Relaxed structures: I4/mmm Y2BiO2(103) on Fm-3m MgO(100)

3 cells of Y2BiO2(103) on 12 of MgO(100), with [33-1] along [01-5]; the film is strained by +2.3% and +0.3% in the plane and −1.1% along its normal. The learned potential PET-MAD placed the film on the substrate, for up to three pairs of terminations. DFT then relaxed up to 6 Å on each side of the interface, with the rest of the substrate held and the rest of the film rigid, and the same atoms of each slab alone.

The interface (12 Bi, 108 Mg, 132 O and 24 Y atoms), relaxed in r2SCAN+rVV10:
276
Lattice="5.9181 8.8772 0 -5.9181 8.8772 0 0 0 43.2" pbc="T T F"
Mg -0.003 2.959 7.102
O -1.482 4.438 7.086
O 1.477 4.438 7.086
Mg -2.962 5.918 7.102
Mg -0.003 5.918 7.102
Mg 2.956 5.918 7.102
O -4.441 7.398 7.086
O -1.482 7.398 7.086
O 1.477 7.398 7.086
O 4.436 7.397 7.086
Mg -2.962 8.877 7.102
Mg -0.003 8.877 7.102
Mg 2.956 8.877 7.102
Mg 5.915 8.877 7.102
O -4.441 10.357 7.086
O -1.482 10.357 7.086
O 1.477 10.357 7.086
O 4.436 10.357 7.086
Mg -2.962 11.836 7.102
Mg -0.003 11.836 7.102
Mg 2.956 11.836 7.102
O -1.482 13.316 7.086
O 1.477 13.316 7.086
Mg -0.003 14.795 7.102
O -0.003 2.959 9.209
Mg -1.482 4.439 9.19
Mg 1.477 4.439 9.19
O -2.962 5.918 9.209
O -0.003 5.918 9.209
O 2.956 5.918 9.209
Mg -4.441 7.398 9.19
Mg -1.482 7.398 9.19
Mg 1.477 7.397 9.19
Mg 4.436 7.397 9.19
O -2.962 8.877 9.209
O -0.003 8.877 9.209
O 2.956 8.877 9.209
O 5.915 8.877 9.209
Mg -4.441 10.357 9.19
Mg -1.482 10.357 9.19
Mg 1.477 10.357 9.19
Mg 4.436 10.357 9.19
O -2.962 11.836 9.209
O -0.003 11.836 9.209
O 2.956 11.836 9.209
Mg -1.482 13.316 9.19
Mg 1.477 13.316 9.19
O -0.003 14.795 9.209
Mg -0.002 2.959 11.285
O -1.481 4.438 11.302
O 1.478 4.438 11.302
Mg -2.961 5.918 11.285
Mg -0.002 5.918 11.285
Mg 2.957 5.918 11.285
O -4.44 7.397 11.302
O -1.481 7.397 11.302
O 1.478 7.397 11.302
O 4.437 7.397 11.302
Mg -2.961 8.877 11.285
Mg -0.002 8.877 11.285
Mg 2.957 8.877 11.285
Mg 5.916 8.877 11.285
O -4.44 10.356 11.302
O -1.481 10.356 11.302
O 1.478 10.356 11.302
O 4.437 10.356 11.302
Mg -2.961 11.836 11.285
Mg -0.002 11.836 11.285
Mg 2.957 11.836 11.285
O -1.481 13.315 11.302
O 1.478 13.315 11.302
Mg -0.002 14.795 11.285
O 0 0 13.385
O 0 2.959 13.385
Mg -1.48 4.439 13.385
Mg 1.479 4.439 13.385
O -2.959 5.918 13.385
O 0 5.918 13.385
O 2.959 5.918 13.385
Mg -4.439 7.398 13.385
Mg -1.479 7.398 13.385
Mg 1.479 7.398 13.385
Mg 4.439 7.398 13.385
O -2.959 8.877 13.385
O 0 8.877 13.385
O 2.959 8.877 13.385
Mg -4.439 10.357 13.385
Mg -1.48 10.357 13.385
Mg 1.479 10.357 13.385
Mg 4.439 10.357 13.385
O -2.959 11.836 13.385
O 0 11.836 13.385
O 2.959 11.836 13.385
Mg -1.48 13.316 13.385
Mg 1.479 13.316 13.385
O 0 14.795 13.385
Mg 0 0 15.477
Mg 0 2.959 15.477
O -1.48 4.439 15.477
O 1.479 4.439 15.477
Mg -2.959 5.918 15.477
Mg 0 5.918 15.477
Mg 2.959 5.918 15.477
O -4.439 7.398 15.477
O -1.479 7.398 15.477
O 1.479 7.398 15.477
O 4.439 7.398 15.477
Mg -2.959 8.877 15.477
Mg 0 8.877 15.477
Mg 2.959 8.877 15.477
O -4.439 10.357 15.477
O -1.48 10.357 15.477
O 1.479 10.357 15.477
O 4.439 10.357 15.477
Mg -2.959 11.836 15.477
Mg 0 11.836 15.477
Mg 2.959 11.836 15.477
O -1.48 13.316 15.477
O 1.479 13.316 15.477
Mg 0 14.795 15.477
O 0 0 17.57
O 0 2.959 17.57
Mg -1.48 4.439 17.57
Mg 1.479 4.439 17.57
O -2.959 5.918 17.57
O 0 5.918 17.57
O 2.959 5.918 17.57
Mg -4.439 7.398 17.57
Mg -1.479 7.398 17.57
Mg 1.479 7.398 17.57
Mg 4.439 7.398 17.57
O -2.959 8.877 17.57
O 0 8.877 17.57
O 2.959 8.877 17.57
Mg -4.439 10.357 17.57
Mg -1.48 10.357 17.57
Mg 1.479 10.357 17.57
Mg 4.439 10.357 17.57
O -2.959 11.836 17.57
O 0 11.836 17.57
O 2.959 11.836 17.57
Mg -1.48 13.316 17.57
Mg 1.479 13.316 17.57
O 0 14.795 17.57
Mg 0.007 5.917 19.645
O -1.483 7.41 19.64
Mg 0.005 2.948 19.663
O -1.482 4.423 19.653
O 1.486 4.425 19.669
Mg -2.971 5.914 19.657
Mg 2.967 5.907 19.678
O -4.448 7.397 19.667
O 1.489 7.404 19.654
O 4.442 7.39 19.68
Mg -2.959 8.892 19.664
Mg 0.001 8.899 19.664
Mg 2.957 8.879 19.669
O -4.434 10.361 19.669
O -1.478 10.381 19.684
O 1.476 10.371 19.677
O 4.436 10.351 19.666
Mg -2.954 11.84 19.68
Mg 0 11.843 19.684
Mg 2.952 11.829 19.671
O -1.477 13.306 19.694
O 1.474 13.303 19.682
Mg -0.002 14.781 19.687
Mg 0.001 17.75 19.671
Mg -1.479 4.45 21.715
O -2.97 5.914 21.71
O 0.006 5.926 21.673
Mg -1.482 7.401 21.688
Mg 1.485 7.392 21.729
O -2.959 8.914 21.742
O -0.001 8.924 21.732
O 0.005 0.011 21.775
O 0.003 2.908 21.767
Mg 1.473 4.447 21.779
O 2.964 5.891 21.779
Mg -4.444 7.382 21.76
Mg 4.44 7.375 21.782
O 2.954 8.895 21.769
Mg -4.431 10.347 21.776
Mg 4.434 10.323 21.758
Mg -1.48 10.395 21.824
Mg 1.479 10.368 21.805
O 2.96 11.805 21.808
Mg -1.483 13.317 21.845
Mg 1.494 13.319 21.822
O 0.002 14.756 21.816
O -2.965 11.84 21.86
O 0.007 11.856 21.889
O -1.442 4.478 23.695
O -1.469 7.414 23.692
Mg -0.049 2.972 23.81
Mg -2.888 5.962 23.827
Mg -0.04 5.96 23.757
O -4.393 7.399 23.794
O 1.428 7.4 23.755
O 4.429 7.394 23.789
Mg -2.924 8.818 23.789
Mg -0.022 8.822 23.764
O 1.361 4.476 23.862
Mg 2.902 5.968 23.938
Mg 2.926 8.802 23.874
Mg 3.077 11.873 23.913
Mg 0.014 17.678 23.892
O -1.481 10.323 24.041
Mg -3.071 11.884 24.04
O 1.623 13.351 24.042
Mg 0.028 14.853 23.989
O -4.438 10.291 24.074
O 1.473 10.299 24.064
O 4.445 10.29 24.074
Mg 0.057 11.868 24.067
O -1.524 13.339 24.166
O -1.714 3.419 26.117
O -3.593 12.219 26.085
O 0.279 12.171 26.083
Y -1.641 13.019 26.656
Y 2.206 13.057 26.748
Y 0.337 4.183 26.822
Y 0.316 10.117 26.781
Y -3.653 10.15 26.753
Y 4.244 10.22 26.755
Bi -1.638 6.974 26.926
Bi 2.685 7.099 26.873
Bi 0.016 15.973 26.916
O 0.312 2.096 27.415
O -1.666 10.889 27.422
O 2.259 10.957 27.437
O -3.659 9.707 28.909
O 0.317 9.704 28.925
O 4.257 9.779 28.949
Y 0.31 1.666 29.649
Y -1.673 10.516 29.61
Y 2.277 10.546 29.648
Bi -1.665 4.59 29.723
Y -3.641 7.622 29.682
Y 0.305 7.618 29.687
Y 4.254 7.684 29.713
Bi 2.303 4.533 29.767
Bi 0.278 13.408 29.772
O -5.602 8.473 30.395
O -1.669 8.45 30.378
O 2.272 8.468 30.389
O -3.639 7.231 31.87
O 0.306 7.231 31.87
O 4.252 7.231 31.87
Y 0.307 5.133 32.523
Bi -3.642 11.116 32.502
Bi 0.304 11.116 32.502
Bi 4.249 11.116 32.502
Y -1.666 14.01 32.523
Y 2.28 14.01 32.523
Y -1.667 8.055 32.559
Y 2.279 8.055 32.559
Y 0.306 16.932 32.559
O -1.666 5.931 33.236
O 2.279 5.931 33.236
O 0.307 14.808 33.236
O 0.307 4.811 34.761
O -1.666 13.688 34.761
O 2.28 13.688 34.761
Y -1.666 5.602 35.368
Y 2.279 5.602 35.368
Bi -3.645 8.711 35.378
Bi 0.3 8.711 35.378
Bi 4.245 8.711 35.378
Y 0.306 14.479 35.368
Y 0.307 2.755 35.509
Y -1.666 11.632 35.509
Y 2.28 11.632 35.509
O -1.665 3.55 36.177
O 2.28 3.55 36.177
O 0.308 12.428 36.177

The strained slab of I4/mmm Y2BiO2(103) alone (12 Bi, 24 O and 24 Y atoms), relaxed in r2SCAN+rVV10:
60
Lattice="5.9181 8.8772 0 -5.9181 8.8772 0 0 0 24" pbc="T T F"
O -1.646 3.279 6.936
O -3.635 12.171 6.946
O 0.294 12.16 6.938
Y 0.326 4.077 7.62
Bi -2.028 7.076 7.589
Y 2.284 12.936 7.584
Y -1.678 12.957 7.622
Bi 0.658 15.955 7.597
Y 0.298 10.099 7.732
Y 4.27 10.094 7.731
Bi 2.258 6.963 7.802
Y -3.636 10.109 7.767
O 2.283 10.861 8.323
O 0.306 2.024 8.367
O -1.658 10.902 8.366
O -3.635 9.75 9.902
O 0.308 9.706 9.854
O 4.259 9.704 9.853
Y 0.304 1.64 10.589
Bi -1.686 4.547 10.592
Bi 2.283 4.534 10.628
Y -3.636 7.613 10.566
Y 0.319 7.587 10.563
Y 4.251 7.584 10.56
Y -1.656 10.516 10.589
Y 2.284 10.502 10.555
Bi 0.333 13.419 10.598
O -5.616 8.425 11.267
O -1.653 8.424 11.265
O 2.285 8.426 11.273
O -3.633 7.197 12.748
O 0.312 7.197 12.748
O 4.258 7.197 12.748
Y 0.313 5.099 13.401
Y -1.661 8.022 13.438
Y 2.285 8.022 13.438
Bi -3.635 11.082 13.38
Bi 0.31 11.082 13.38
Bi 4.256 11.082 13.38
Y -1.66 13.977 13.401
Y 2.286 13.977 13.401
Y 0.312 16.899 13.438
O -1.66 5.897 14.114
O 2.285 5.897 14.114
O 0.313 14.774 14.114
O 0.313 4.777 15.639
O -1.659 13.654 15.639
O 2.286 13.654 15.639
Y -1.66 5.569 16.247
Y 2.285 5.569 16.247
Y 0.313 14.446 16.247
Bi -3.639 8.677 16.256
Bi 0.306 8.677 16.256
Bi 4.252 8.677 16.256
Y 0.313 2.722 16.387
Y -1.66 11.599 16.387
Y 2.286 11.599 16.387
O -1.659 3.517 17.056
O 2.287 3.517 17.056
O 0.314 12.394 17.056
